Relaxed point defects in W3Te2Se4 (Cmcm)

Each is one defect in a periodic cell, named by the atoms that it adds and removes. Nearby atoms may have rearranged, and its site needn't be the most stable one. Unless it was free, the lattice is the bulk crystal's, which may come from another functional.

One W vacancy (Se24Te12W17, charge -3, atomic moments summing to 0.7 μB), loosely relaxed in r2SCAN+rVV10:
53
Lattice="5.0738 8.7827 0 5.0738 -8.7827 0 0 0 -13.6215" pbc="T T T"
Te 5.069 4.879 -12.035
Se 3.282 -3.987 -11.853
Te 5.073 -1.19 -11.914
Se 1.641 -0.942 -11.932
Se 8.502 -0.945 -11.942
Se 3.446 1.876 -11.901
Se 6.732 1.883 -11.89
Te 5.091 -6.589 -11.831
Se 6.853 -4.012 -11.831
W 3.106 -2.1 -10.221
W 7.042 -2.097 -10.221
W 1.853 0.893 -10.217
W 8.33 0.881 -10.213
W 5.088 0.963 -10.216
W 3.437 3.745 -10.209
W 6.723 3.764 -10.213
W 5.066 6.962 -10.217
Te 5.082 -6.61 -8.599
Se 3.28 -3.982 -8.575
Se 6.853 -4.012 -8.587
Te 5.072 -1.198 -8.531
Se 1.644 -0.952 -8.503
Se 8.493 -0.958 -8.492
Se 3.448 1.872 -8.529
Se 6.729 1.88 -8.536
Te 5.072 4.881 -8.395
Te 5.071 -4.822 -5.197
Te 5.074 1.016 -5.182
Te 5.072 6.881 -5.182
Se 3.389 -1.908 -5.086
Se 6.764 -1.925 -5.089
Se 1.674 1.012 -5.093
Se 8.479 1.022 -5.096
Se 3.387 3.945 -5.09
Se 6.756 3.934 -5.085
W 5.079 -6.884 -3.407
W 3.267 -3.798 -3.409
W 6.87 -3.812 -3.406
W 5.078 -1.044 -3.407
W 1.792 -0.874 -3.404
W 8.347 -0.869 -3.408
W 6.884 2.042 -3.408
W 3.26 2.054 -3.409
W 5.071 4.817 -3.408
Se 3.389 -1.912 -1.728
Se 6.763 -1.922 -1.726
Se 1.675 1.016 -1.72
Se 8.476 1.02 -1.721
Se 3.389 3.944 -1.728
Se 6.757 3.935 -1.73
Te 5.067 -4.822 -1.615
Te 5.073 1.017 -1.635
Te 5.069 6.881 -1.632

One W vacancy (Se24Te12W17, charge -1, atomic moments summing to 0.8 μB), relaxed in r2SCAN+rVV10:
53
Lattice="5.0738 8.7827 0 5.0738 -8.7827 0 0 0 -13.6215" pbc="T T T"
Te 5.069 4.892 -12.098
Te 5.073 -1.213 -11.919
Se 1.643 -0.958 -11.919
Se 8.496 -0.962 -11.92
Se 3.445 1.861 -11.9
Se 6.73 1.874 -11.891
Te 5.09 -6.556 -11.79
Se 3.234 -4.008 -11.84
Se 6.911 -4.036 -11.832
W 3.116 -2.12 -10.217
W 7.026 -2.128 -10.216
W 1.849 0.898 -10.216
W 5.087 0.946 -10.217
W 8.335 0.898 -10.218
W 3.511 3.741 -10.218
W 6.646 3.766 -10.216
W 5.068 6.923 -10.217
Te 5.088 -6.555 -8.645
Se 3.227 -4.007 -8.589
Se 6.905 -4.036 -8.605
Te 5.073 -1.212 -8.514
Se 1.641 -0.959 -8.514
Se 8.494 -0.96 -8.515
Se 3.446 1.863 -8.534
Se 6.73 1.873 -8.544
Te 5.065 4.892 -8.336
Te 5.074 -4.817 -5.198
Te 5.074 1.016 -5.194
Te 5.073 6.893 -5.18
Se 3.387 -1.906 -5.079
Se 6.764 -1.912 -5.078
Se 1.685 1.025 -5.079
Se 8.468 1.03 -5.08
Se 3.389 3.946 -5.074
Se 6.761 3.942 -5.074
W 5.074 -6.86 -3.406
W 3.284 -3.8 -3.407
W 6.854 -3.805 -3.405
W 5.074 -1.025 -3.406
W 1.786 -0.87 -3.406
W 8.353 -0.866 -3.406
W 3.288 2.049 -3.406
W 6.854 2.046 -3.406
W 5.074 4.835 -3.406
Se 3.386 -1.907 -1.734
Se 6.763 -1.911 -1.733
Se 1.684 1.026 -1.732
Se 8.467 1.029 -1.733
Se 3.388 3.945 -1.738
Se 6.761 3.942 -1.737
Te 5.071 -4.817 -1.614
Te 5.074 1.016 -1.618
Te 5.071 6.893 -1.631

One interstitial Se atom (Se25Te12W18, charge -2), relaxed in r2SCAN+rVV10:
55
Lattice="5.0738 8.7827 0 5.0738 -8.7827 0 0 0 -13.6215" pbc="T T T"
Te 5.112 -6.901 -11.825
Te 5.063 -1.005 -11.807
Te 5.105 4.81 -11.844
Se 6.751 -3.952 -11.735
Se 3.384 -3.898 -11.658
Se 1.707 -1.003 -11.701
Se 8.47 -1.012 -11.736
Se 3.388 1.887 -11.696
Se 6.712 1.885 -11.646
W 6.873 -2.059 -10.068
W 3.288 3.799 -10.065
W 5.09 6.875 -10.063
W 5.071 -4.823 -10.04
W 3.293 -2.029 -9.99
W 1.831 0.861 -9.984
W 8.361 0.871 -10.046
W 5.05 1.022 -9.969
W 6.882 3.795 -10.016
Se 6.773 -3.943 -8.391
Se 8.467 -1.035 -8.397
Te 5.076 -6.884 -8.285
Se 3.393 -3.943 -8.347
Se 1.673 -1.034 -8.347
Te 5.097 -1.042 -8.251
Se 3.38 1.947 -8.335
Se 6.775 1.9 -8.345
Te 5.069 4.825 -8.296
Te 5.084 6.894 -5.372
Te 5.067 -4.831 -5.344
Se 6.741 -1.904 -5.284
Te 5.05 1.018 -5.333
Se 8.461 1.013 -5.279
Se 3.378 3.912 -5.3
Se 6.767 3.942 -5.282
Se 3.385 -1.892 -5.23
Se 1.684 1.007 -5.234
W 5.043 4.828 -3.66
W 5.057 -6.889 -3.585
W 3.272 -3.8 -3.582
W 6.891 -3.798 -3.645
W 5.084 -1.034 -3.566
W 1.783 -0.875 -3.558
W 8.346 -0.9 -3.632
W 6.863 2.045 -3.612
W 3.263 2.06 -3.568
Se 8.448 0.972 -1.967
Se 6.709 3.955 -1.979
Se 3.388 -1.917 -1.891
Se 6.772 -1.939 -1.921
Se 1.667 1.019 -1.892
Se 3.385 3.968 -1.934
Te 5.106 -4.809 -1.804
Te 5.086 1.037 -1.79
Te 5.053 6.857 -1.82
Se 8.255 2.935 -0.003

One interstitial Se atom (Se25Te12W18, charge -1, atomic moments summing to 0.8 μB), relaxed in r2SCAN+rVV10:
55
Lattice="5.0738 8.7827 0 5.0738 -8.7827 0 0 0 -13.6215" pbc="T T T"
Te 5.107 -6.836 -11.819
Te 5.067 -0.959 -11.814
Te 5.096 4.869 -11.842
Se 6.752 -3.901 -11.746
Se 1.706 -0.953 -11.71
Se 8.472 -0.966 -11.748
Se 3.387 1.941 -11.719
Se 6.712 1.951 -11.665
Se 3.386 -3.809 -11.649
W 6.881 -2.011 -10.077
W 8.354 0.92 -10.066
W 3.282 3.842 -10.076
W 5.088 6.932 -10.067
W 5.073 -4.757 -10.047
W 3.291 -1.959 -9.993
W 1.835 0.916 -10.005
W 5.049 1.08 -9.997
W 6.884 3.858 -10.029
Se 3.394 -3.88 -8.355
Se 6.774 -3.894 -8.4
Se 1.664 -0.971 -8.35
Se 8.467 -0.979 -8.405
Se 6.771 1.956 -8.368
Te 5.07 -6.833 -8.307
Te 5.108 -0.984 -8.263
Se 3.384 1.985 -8.349
Te 5.067 4.87 -8.308
Te 5.094 6.837 -5.364
Te 5.058 -4.882 -5.32
Se 6.73 -1.968 -5.277
Te 5.049 0.976 -5.32
Se 8.461 0.951 -5.273
Se 3.377 3.873 -5.28
Se 6.761 3.888 -5.259
Se 3.384 -1.947 -5.224
Se 1.688 0.958 -5.229
W 5.061 -6.959 -3.582
W 6.892 -3.854 -3.619
W 3.26 -3.847 -3.563
W 5.077 -1.086 -3.561
W 8.347 -0.969 -3.631
W 1.788 -0.924 -3.551
W 3.256 2.013 -3.554
W 6.867 1.985 -3.598
W 5.039 4.773 -3.633
Se 8.453 0.882 -1.978
Se 6.704 3.893 -1.96
Se 3.389 -1.963 -1.88
Se 6.771 -1.984 -1.915
Se 1.668 0.965 -1.881
Se 3.384 3.914 -1.909
Te 5.095 -4.878 -1.813
Te 5.079 0.98 -1.789
Te 5.056 6.809 -1.812
Se 8.311 2.928 -0.002

One interstitial Te atom (Se24Te13W18, charge -2), loosely relaxed in r2SCAN+rVV10:
55
Lattice="5.0738 8.7827 0 5.0738 -8.7827 0 0 0 -13.6215" pbc="T T T"
Te 5.232 -6.822 -12.5
Se 6.783 -3.97 -12.209
Se 3.355 -3.871 -12.152
Se 1.794 -1.12 -12.181
Se 3.421 1.968 -12.228
Te 5.044 4.788 -12.154
Te 5.282 -0.93 -12.053
Se 8.626 -1.029 -11.962
Se 6.845 2 -11.964
W 5.066 -4.729 -10.57
W 1.918 0.784 -10.622
W 6.992 -2.337 -10.361
W 3.386 -2.025 -10.442
W 4.924 1.267 -10.383
W 3.17 3.744 -10.416
W 6.89 3.952 -10.38
W 5.257 6.804 -10.383
W 7.317 0.22 -10.239
Te 4.604 -7.175 -9.686
Se 3.454 -3.891 -8.753
Se 1.809 -0.988 -8.775
Se 6.633 -4.141 -8.677
Te 5.218 -0.942 -8.656
Se 3.179 1.885 -8.716
Se 8.582 -1.24 -8.613
Se 6.632 2.076 -8.631
Te 5.02 4.784 -8.597
Te 5.298 -7.385 -7.173
Te 5.056 -4.766 -5.076
Te 5.064 1.088 -5.095
Te 5.076 6.939 -5.112
Se 3.388 -1.852 -4.981
Se 6.755 -1.858 -4.98
Se 3.388 3.996 -4.963
Se 6.747 3.996 -4.96
Se 8.406 1.097 -4.904
Se 1.729 1.073 -4.821
W 5.041 -6.8 -3.251
W 6.85 -3.753 -3.304
W 3.276 -3.736 -3.302
W 5.067 -0.954 -3.308
W 1.785 -0.863 -3.278
W 8.356 -0.823 -3.303
W 3.336 2.115 -3.251
W 6.802 2.096 -3.262
W 5.064 4.907 -3.298
Se 3.406 -1.859 -1.619
Se 6.759 -1.859 -1.646
Se 1.699 1.054 -1.618
Se 8.423 1.06 -1.613
Se 3.382 4.028 -1.621
Se 6.748 4.015 -1.626
Te 5.057 -4.743 -1.518
Te 5.079 1.063 -1.487
Te 5.057 6.938 -1.515

One interstitial Te atom (Se24Te13W18, charge -1, atomic moments summing to 0.8 μB), loosely relaxed in r2SCAN+rVV10:
55
Lattice="5.0738 8.7827 0 5.0738 -8.7827 0 0 0 -13.6215" pbc="T T T"
Te 5.22 -6.819 -12.485
Se 6.781 -3.971 -12.201
Se 3.386 1.959 -12.194
Te 5.035 4.792 -12.15
Se 3.349 -3.857 -12.129
Se 1.782 -1.093 -12.131
Te 5.268 -0.927 -12.047
Se 6.805 2.003 -11.952
Se 8.606 -1.042 -11.946
W 5.065 -4.732 -10.564
W 1.884 0.812 -10.555
W 3.385 -2.014 -10.413
W 4.895 1.258 -10.355
W 3.171 3.753 -10.396
W 6.863 3.959 -10.364
W 5.237 6.791 -10.359
W 6.964 -2.345 -10.347
W 7.277 0.209 -10.236
Te 4.517 -7.162 -9.721
Se 6.623 -4.146 -8.663
Se 3.445 -3.896 -8.743
Se 1.794 -1.008 -8.742
Se 3.185 1.907 -8.673
Se 8.555 -1.247 -8.612
Te 5.204 -0.942 -8.625
Se 6.605 2.075 -8.62
Te 5.01 4.784 -8.564
Te 5.243 -7.413 -7.207
Te 5.076 -4.756 -5.084
Te 5.084 1.087 -5.111
Te 5.097 6.932 -5.123
Se 3.405 -1.852 -4.993
Se 6.774 -1.859 -4.993
Se 3.405 3.995 -4.976
Se 6.762 4.001 -4.98
Se 1.769 1.067 -4.854
Se 8.433 1.093 -4.923
W 5.081 -6.804 -3.281
W 6.869 -3.75 -3.317
W 3.289 -3.736 -3.316
W 5.087 -0.953 -3.321
W 1.801 -0.861 -3.295
W 8.383 -0.831 -3.325
W 3.356 2.114 -3.268
W 6.824 2.105 -3.291
W 5.082 4.905 -3.314
Se 6.781 -1.855 -1.661
Se 3.421 -1.858 -1.634
Se 1.721 1.053 -1.637
Se 8.452 1.064 -1.647
Se 3.399 4.026 -1.635
Se 6.765 4.011 -1.644
Te 5.074 -4.75 -1.538
Te 5.101 1.068 -1.501
Te 5.079 6.937 -1.528

One interstitial W atom (Se24Te12W19, charge +4, atomic moments summing to 1.9 μB), loosely relaxed in r2SCAN+rVV10:
55
Lattice="5.0738 8.7827 0 5.0738 -8.7827 0 0 0 -13.6215" pbc="T T T"
Te 4.917 -6.978 -12.118
Te 4.977 -1.181 -12.055
Se 3.294 -4.146 -11.966
Te 4.957 4.71 -12.04
Se 6.682 -4.076 -11.904
Se 1.581 -1.153 -11.923
Se 8.377 -1.155 -11.903
Se 3.26 1.776 -11.933
Se 6.67 1.731 -11.786
W 4.977 -5.006 -10.266
W 3.199 -2.188 -10.284
W 1.651 0.752 -10.272
W 4.911 0.832 -10.254
W 3.209 3.658 -10.251
W 6.755 -2.169 -10.249
W 8.34 0.722 -10.215
W 6.737 3.697 -10.238
W 4.988 6.731 -10.242
Se 3.291 -4.079 -8.607
Se 6.662 -4.086 -8.602
Se 8.369 -1.165 -8.561
Se 1.613 -1.141 -8.604
Se 3.258 1.753 -8.584
Se 6.644 1.751 -8.607
Te 4.953 -1.18 -8.452
Te 4.994 -7.008 -8.429
Te 4.972 4.692 -8.436
Te 5.17 -4.696 -5.232
Te 5.187 7.033 -5.219
Te 5.255 1.208 -5.112
Se 3.465 4.072 -5.06
Se 6.846 -1.802 -5.049
Se 3.529 -1.742 -5.016
Se 1.849 1.18 -5.028
Se 8.59 1.172 -4.999
Se 6.872 4.099 -5.005
W 5.247 -6.666 -3.377
W 3.476 -3.659 -3.376
W 6.903 -3.717 -3.378
W 8.462 -0.817 -3.404
W 1.874 -0.735 -3.372
W 5.088 5.023 -3.403
W 5.229 -0.836 -3.342
W 3.454 2.213 -3.343
W 7.019 2.231 -3.297
Se 8.717 1.047 -1.784
Se 6.818 4.286 -1.761
Se 6.873 -1.819 -1.706
Se 3.516 -1.743 -1.724
Se 1.847 1.161 -1.699
Se 3.454 4.102 -1.692
Te 5.175 7.027 -1.582
Te 5.164 -4.702 -1.489
Te 5.227 1.188 -1.468
W 7.676 2.589 -0.249

One interstitial W atom (Se24Te12W19, charge +2), loosely relaxed in r2SCAN+rVV10:
55
Lattice="5.0738 8.7827 0 5.0738 -8.7827 0 0 0 -13.6215" pbc="T T T"
Te 4.95 4.888 -12.262
Se 8.481 -1.145 -12.051
Te 5.115 -6.923 -12.047
Se 6.889 -3.916 -12.042
Te 5.093 -1.045 -11.993
Se 3.369 -3.926 -11.882
Se 1.666 -1.022 -11.902
Se 3.379 1.917 -11.928
Se 6.714 1.913 -11.89
W 5.464 -4.668 -10.231
W 6.956 -2.113 -10.231
W 3.26 -2.005 -10.233
W 8.37 0.444 -10.232
W 1.814 0.871 -10.233
W 5.009 1.026 -10.233
W 8.422 2.881 -10.233
W 3.36 3.835 -10.232
W 6.343 4.105 -10.235
W 5.038 6.79 -10.234
Se 3.368 -3.926 -8.584
Se 1.664 -1.023 -8.565
Se 6.717 1.907 -8.576
Te 5.089 -1.044 -8.472
Se 3.379 1.917 -8.538
Te 5.114 -6.923 -8.416
Se 6.889 -3.916 -8.42
Se 8.481 -1.146 -8.414
Te 4.953 4.885 -8.205
Te 5.076 -4.829 -5.187
Te 5.081 1.022 -5.193
Te 5.088 6.894 -5.17
Se 3.401 -1.908 -5.095
Se 6.767 -1.915 -5.09
Se 1.697 1.016 -5.09
Se 8.467 1.022 -5.088
Se 3.39 3.941 -5.08
Se 6.768 3.942 -5.089
W 5.081 -6.885 -3.415
W 3.28 -3.794 -3.418
W 6.865 -3.802 -3.417
W 5.08 -1.03 -3.417
W 1.814 -0.87 -3.418
W 8.348 -0.866 -3.418
W 3.287 2.048 -3.417
W 6.865 2.052 -3.418
W 5.08 4.825 -3.418
Se 3.391 3.941 -1.755
Se 3.4 -1.909 -1.74
Se 6.767 -1.914 -1.746
Se 1.698 1.015 -1.744
Se 8.464 1.021 -1.746
Se 6.768 3.943 -1.748
Te 5.087 6.895 -1.668
Te 5.074 -4.828 -1.647
Te 5.081 1.022 -1.641

One interstitial W atom (Se24Te12W19, charge +3, atomic moments summing to 2.7 μB), loosely relaxed in r2SCAN+rVV10:
55
Lattice="5.0738 8.7827 0 5.0738 -8.7827 0 0 0 -13.6215" pbc="T T T"
Te 4.967 -6.921 -12.009
Te 5.014 -1.098 -11.986
Te 5.016 4.761 -11.978
Se 3.324 -4.018 -11.856
Se 1.626 -1.078 -11.856
Se 3.311 1.839 -11.854
Se 6.711 -4.005 -11.844
Se 8.422 -1.076 -11.841
Se 6.693 1.791 -11.658
W 5.007 -4.916 -10.193
W 3.248 -2.105 -10.198
W 6.801 -2.095 -10.189
W 1.694 0.826 -10.202
W 3.251 3.735 -10.19
W 5.028 6.797 -10.181
W 8.381 0.783 -10.127
W 4.945 0.892 -10.148
W 6.791 3.781 -10.148
Se 3.335 -3.995 -8.514
Se 6.707 -4.01 -8.541
Se 1.639 -1.069 -8.532
Se 8.414 -1.108 -8.491
Se 3.29 1.842 -8.507
Se 6.691 1.825 -8.518
Te 5.038 -6.929 -8.371
Te 5.011 -1.12 -8.374
Te 5.007 4.766 -8.38
Te 5.168 -4.737 -5.267
Te 5.175 6.973 -5.256
Te 5.182 1.124 -5.196
Se 3.503 -1.796 -5.101
Se 6.839 -1.85 -5.118
Se 1.81 1.114 -5.108
Se 8.559 1.105 -5.091
Se 3.453 4.018 -5.125
Se 6.855 4.021 -5.096
W 5.206 -6.746 -3.454
W 3.422 -3.703 -3.456
W 8.443 -0.848 -3.458
W 5.115 4.934 -3.472
W 6.927 -3.745 -3.432
W 5.206 -0.926 -3.414
W 1.875 -0.785 -3.436
W 6.959 2.135 -3.416
W 3.393 2.166 -3.422
Se 6.866 -1.859 -1.76
Se 3.492 -1.815 -1.78
Se 8.658 1.018 -1.846
Se 1.793 1.104 -1.764
Se 3.469 4.048 -1.758
Se 6.837 4.187 -1.813
Te 5.171 6.959 -1.654
Te 5.16 -4.739 -1.63
Te 5.113 1.083 -1.564
W 7.206 2.253 -0.378

One interstitial W atom (Se24Te12W19, charge +1, atomic moments summing to 0.9 μB), loosely relaxed in r2SCAN+rVV10:
55
Lattice="5.0738 8.7827 0 5.0738 -8.7827 0 0 0 -13.6215" pbc="T T T"
Te 4.952 4.89 -12.256
Se 8.498 -1.147 -12.052
Te 5.12 -6.899 -12.03
Se 6.892 -3.924 -12.031
Te 5.096 -1.054 -11.97
Se 3.423 -3.948 -11.872
Se 1.671 -1.026 -11.906
Se 3.372 1.915 -11.925
Se 6.724 1.877 -11.879
W 5.445 -4.67 -10.23
W 6.978 -2.134 -10.229
W 3.244 -2.022 -10.231
W 8.311 0.422 -10.232
W 1.817 0.857 -10.23
W 5 1.039 -10.229
W 8.374 2.867 -10.229
W 3.35 3.833 -10.229
W 6.303 4.118 -10.223
W 5.049 6.803 -10.23
Se 3.419 -3.946 -8.586
Se 1.669 -1.027 -8.556
Se 6.718 1.887 -8.58
Te 5.092 -1.054 -8.488
Se 3.37 1.915 -8.533
Te 5.117 -6.902 -8.43
Se 6.889 -3.925 -8.428
Se 8.494 -1.145 -8.408
Te 4.945 4.893 -8.197
Te 5.076 -4.821 -5.195
Te 5.081 1.027 -5.203
Te 5.089 6.901 -5.176
Se 3.401 -1.903 -5.098
Se 6.768 -1.909 -5.093
Se 1.697 1.022 -5.092
Se 8.468 1.029 -5.091
Se 3.391 3.945 -5.083
Se 6.769 3.947 -5.091
W 5.081 -6.875 -3.42
W 3.284 -3.791 -3.421
W 6.863 -3.799 -3.421
W 5.081 -1.021 -3.421
W 1.812 -0.866 -3.421
W 8.352 -0.861 -3.421
W 3.292 2.051 -3.421
W 6.862 2.055 -3.421
W 5.08 4.833 -3.422
Se 6.767 -1.908 -1.751
Se 3.391 3.945 -1.76
Se 6.768 3.947 -1.752
Se 3.401 -1.904 -1.744
Se 1.697 1.022 -1.748
Se 8.465 1.028 -1.75
Te 5.088 6.9 -1.667
Te 5.075 -4.822 -1.646
Te 5.081 1.026 -1.639

Se in place of one W atom (Se25Te12W17, charge -2), loosely relaxed in r2SCAN+rVV10:
54
Lattice="5.0738 8.7827 0 5.0738 -8.7827 0 0 0 -13.6215" pbc="T T T"
Te 5.13 -6.941 -12.04
Se 3.215 -3.717 -12.008
Se 8.497 -0.996 -11.987
Se 1.623 -0.929 -11.973
Te 5.048 4.861 -11.978
Se 6.848 -3.92 -11.88
Te 5.103 -1.094 -11.941
Se 3.475 1.918 -11.906
Se 6.807 1.945 -11.877
Se 4.416 -5.146 -10.211
W 7.025 -1.999 -10.222
W 3.126 -1.906 -10.221
W 8.378 0.772 -10.22
W 1.888 0.864 -10.224
W 5.133 1.013 -10.222
W 3.331 3.783 -10.22
W 6.865 3.913 -10.221
W 5.062 6.968 -10.221
Se 6.842 -3.924 -8.565
Se 6.806 1.943 -8.562
Te 5.1 -1.093 -8.502
Se 8.492 -0.999 -8.455
Se 1.619 -0.926 -8.469
Se 3.473 1.917 -8.54
Te 5.051 4.859 -8.463
Te 5.132 -6.945 -8.401
Se 3.216 -3.716 -8.44
Te 5.087 -4.843 -5.198
Te 5.09 0.998 -5.209
Te 5.085 6.858 -5.192
Se 3.399 -1.925 -5.077
Se 6.774 -1.94 -5.084
Se 1.7 0.993 -5.076
Se 8.477 1.001 -5.081
Se 3.399 3.919 -5.086
Se 6.769 3.913 -5.081
W 5.084 -6.889 -3.409
W 3.291 -3.825 -3.41
W 6.874 -3.833 -3.407
W 5.089 -1.04 -3.409
W 1.793 -0.902 -3.404
W 8.367 -0.899 -3.411
W 3.309 2.024 -3.412
W 6.861 2.017 -3.409
W 5.081 4.805 -3.411
Se 3.4 -1.929 -1.738
Se 6.774 -1.938 -1.734
Se 1.7 1 -1.74
Se 8.475 0.997 -1.74
Se 3.403 3.916 -1.733
Se 6.768 3.914 -1.739
Te 5.083 -4.844 -1.619
Te 5.088 0.998 -1.61
Te 5.079 6.854 -1.626

Se in place of one W atom (Se25Te12W17, charge +1, atomic moments summing to 2.3 μB), loosely relaxed in r2SCAN+rVV10:
54
Lattice="5.0738 8.7827 0 5.0738 -8.7827 0 0 0 -13.6215" pbc="T T T"
Te 5.065 4.866 -12.109
Te 5.074 -1.069 -12.032
Te 5.088 -6.916 -11.924
Se 3.162 -3.953 -11.938
Se 6.969 -3.955 -11.932
Se 1.661 -1.039 -11.923
Se 8.48 -1.035 -11.936
Se 3.409 1.873 -11.878
Se 6.759 1.879 -11.873
Se 5.059 -4.058 -10.223
W 3.232 -2.034 -10.221
W 6.925 -2.019 -10.219
W 1.823 0.793 -10.221
W 8.35 0.79 -10.218
W 5.085 0.971 -10.22
W 3.463 3.791 -10.221
W 6.684 3.801 -10.219
W 5.061 6.842 -10.22
Se 3.407 1.875 -8.563
Se 6.756 1.878 -8.564
Te 5.084 -6.917 -8.513
Se 6.965 -3.961 -8.509
Se 3.163 -3.95 -8.505
Se 1.659 -1.039 -8.518
Se 8.476 -1.037 -8.502
Te 5.072 -1.069 -8.408
Te 5.062 4.866 -8.331
Te 5.072 -4.816 -5.192
Te 5.074 1.038 -5.187
Te 5.073 6.899 -5.176
Se 3.389 -1.896 -5.078
Se 6.76 -1.902 -5.08
Se 1.684 1.03 -5.083
Se 8.466 1.035 -5.084
Se 3.386 3.956 -5.075
Se 6.763 3.951 -5.076
W 5.073 -6.865 -3.41
W 3.283 -3.789 -3.409
W 6.854 -3.793 -3.409
W 5.073 -1.013 -3.409
W 1.79 -0.859 -3.409
W 8.348 -0.855 -3.41
W 3.279 2.063 -3.41
W 6.862 2.059 -3.409
W 5.072 4.84 -3.409
Se 3.389 -1.897 -1.739
Se 6.761 -1.901 -1.74
Se 1.685 1.031 -1.735
Se 8.467 1.033 -1.736
Se 3.385 3.955 -1.743
Se 6.763 3.952 -1.743
Te 5.073 -4.817 -1.627
Te 5.074 1.038 -1.631
Te 5.072 6.9 -1.644

Se in place of one W atom (Se25Te12W17, charge -1, atomic moments summing to 0.8 μB), loosely relaxed in r2SCAN+rVV10:
54
Lattice="5.0738 8.7827 0 5.0738 -8.7827 0 0 0 -13.6215" pbc="T T T"
Te 5.146 -6.963 -12.059
Se 3.229 -3.739 -11.985
Te 5.11 -1.09 -11.95
Se 8.496 -0.986 -11.958
Se 1.633 -0.95 -11.968
Te 5.056 4.861 -11.99
Se 6.843 -3.927 -11.868
Se 3.465 1.911 -11.897
Se 6.799 1.94 -11.88
Se 4.408 -5.208 -10.213
W 7.013 -2.028 -10.224
W 3.141 -1.925 -10.22
W 8.395 0.825 -10.219
W 1.879 0.853 -10.221
W 5.132 1.009 -10.222
W 3.338 3.787 -10.224
W 6.845 3.895 -10.22
W 5.07 6.953 -10.222
Se 6.835 -3.933 -8.587
Se 6.797 1.939 -8.559
Se 3.221 -3.735 -8.453
Te 5.11 -1.091 -8.494
Se 8.492 -0.989 -8.486
Se 1.63 -0.948 -8.474
Se 3.464 1.912 -8.549
Te 5.051 4.861 -8.454
Te 5.146 -6.969 -8.375
Te 5.085 -4.837 -5.198
Te 5.087 1.008 -5.2
Te 5.082 6.866 -5.19
Se 3.398 -1.92 -5.077
Se 6.773 -1.932 -5.082
Se 1.699 1.002 -5.075
Se 8.473 1.007 -5.078
Se 3.397 3.93 -5.083
Se 6.77 3.925 -5.078
W 5.083 -6.882 -3.409
W 3.294 -3.818 -3.41
W 6.867 -3.824 -3.408
W 5.087 -1.034 -3.41
W 1.79 -0.894 -3.408
W 8.366 -0.891 -3.41
W 3.303 2.036 -3.41
W 6.862 2.03 -3.409
W 5.08 4.817 -3.409
Se 3.398 -1.922 -1.74
Se 6.772 -1.929 -1.737
Se 1.698 1.005 -1.742
Se 8.472 1.005 -1.741
Se 3.398 3.929 -1.735
Se 6.77 3.926 -1.74
Te 5.082 -4.838 -1.619
Te 5.085 1.008 -1.619
Te 5.078 6.865 -1.627

Te in place of one W atom (Se24Te13W17, charge +2), relaxed in r2SCAN+rVV10:
54
Lattice="5.0738 8.7827 0 5.0738 -8.7827 0 0 0 -13.6215" pbc="T T T"
Te 5.057 -1.01 -12.07
Te 5.304 4.858 -12.137
Te 5.147 -6.866 -11.999
Se 3.366 -3.878 -11.976
Se 6.496 -3.858 -11.945
Se 1.692 -1.052 -11.924
Se 8.464 -1.01 -11.875
Se 6.783 1.897 -11.863
Se 3.42 1.799 -11.841
W 4.872 -4.811 -10.21
W 3.309 -2.037 -10.216
W 6.793 -1.96 -10.213
W 1.8 0.759 -10.226
W 5.134 0.897 -10.192
W 8.419 0.921 -10.214
W 7.01 3.822 -10.219
Te 3.355 4.371 -10.226
W 5.11 6.882 -10.217
Se 8.47 -1.011 -8.555
Se 3.432 1.81 -8.582
Se 6.788 1.905 -8.556
Se 3.355 -3.874 -8.452
Se 6.503 -3.874 -8.492
Se 1.696 -1.043 -8.508
Te 5.15 -6.871 -8.435
Te 5.062 -1.03 -8.352
Te 5.299 4.864 -8.301
Te 5.064 -4.855 -5.179
Te 5.061 1.005 -5.188
Te 5.063 6.86 -5.182
Se 3.379 -1.93 -5.078
Se 6.75 -1.936 -5.084
Se 1.68 0.991 -5.086
Se 8.454 0.997 -5.083
Se 3.378 3.922 -5.086
Se 6.751 3.918 -5.08
W 5.07 -6.908 -3.411
W 3.268 -3.824 -3.413
W 6.855 -3.825 -3.413
W 5.067 -1.044 -3.413
W 1.78 -0.896 -3.413
W 8.336 -0.893 -3.415
W 3.268 2.031 -3.414
W 6.854 2.026 -3.415
W 5.063 4.807 -3.415
Se 6.754 3.917 -1.75
Se 3.382 -1.933 -1.747
Se 6.754 -1.935 -1.743
Se 1.686 0.99 -1.739
Se 8.457 0.994 -1.743
Se 3.381 3.92 -1.742
Te 5.068 -4.852 -1.645
Te 5.064 1.009 -1.638
Te 5.063 6.863 -1.647

Te in place of one W atom (Se24Te13W17, charge -2), loosely relaxed in r2SCAN+rVV10:
54
Lattice="5.0738 8.7827 0 5.0738 -8.7827 0 0 0 -13.6215" pbc="T T T"
Te 5.093 -7.035 -12.145
Se 3.208 -3.775 -11.97
Te 5.084 -1.066 -11.972
Se 8.49 -0.977 -11.97
Te 5.061 4.868 -11.995
Se 6.89 -3.86 -11.91
Se 1.64 -0.957 -11.948
Se 3.426 1.93 -11.88
Se 6.778 1.945 -11.874
Te 4.882 -4.972 -10.228
W 3.17 -1.921 -10.218
W 6.985 -1.934 -10.217
W 8.358 0.82 -10.217
W 1.829 0.855 -10.221
W 5.104 1.003 -10.219
W 3.353 3.832 -10.218
W 6.822 3.873 -10.219
W 5.058 6.942 -10.218
Se 3.424 1.93 -8.561
Se 6.777 1.945 -8.561
Se 6.882 -3.865 -8.531
Se 3.206 -3.774 -8.471
Te 5.081 -1.065 -8.464
Se 1.636 -0.953 -8.49
Se 8.488 -0.977 -8.466
Te 5.065 4.867 -8.442
Te 5.094 -7.027 -8.299
Te 5.079 -4.827 -5.202
Te 5.08 1.019 -5.214
Te 5.078 6.877 -5.198
Se 3.391 -1.91 -5.079
Se 6.766 -1.92 -5.082
Se 1.695 1.011 -5.075
Se 8.466 1.019 -5.079
Se 3.392 3.939 -5.082
Se 6.761 3.932 -5.08
W 5.077 -6.872 -3.41
W 3.286 -3.809 -3.411
W 6.861 -3.815 -3.408
W 5.079 -1.018 -3.41
W 1.784 -0.886 -3.406
W 8.362 -0.882 -3.412
W 3.303 2.04 -3.412
W 6.848 2.035 -3.409
W 5.076 4.829 -3.41
Se 3.393 -1.913 -1.74
Se 6.766 -1.918 -1.739
Se 1.694 1.016 -1.742
Se 8.465 1.015 -1.744
Se 3.395 3.936 -1.738
Se 6.763 3.934 -1.74
Te 5.075 -4.828 -1.618
Te 5.077 1.018 -1.607
Te 5.074 6.876 -1.622
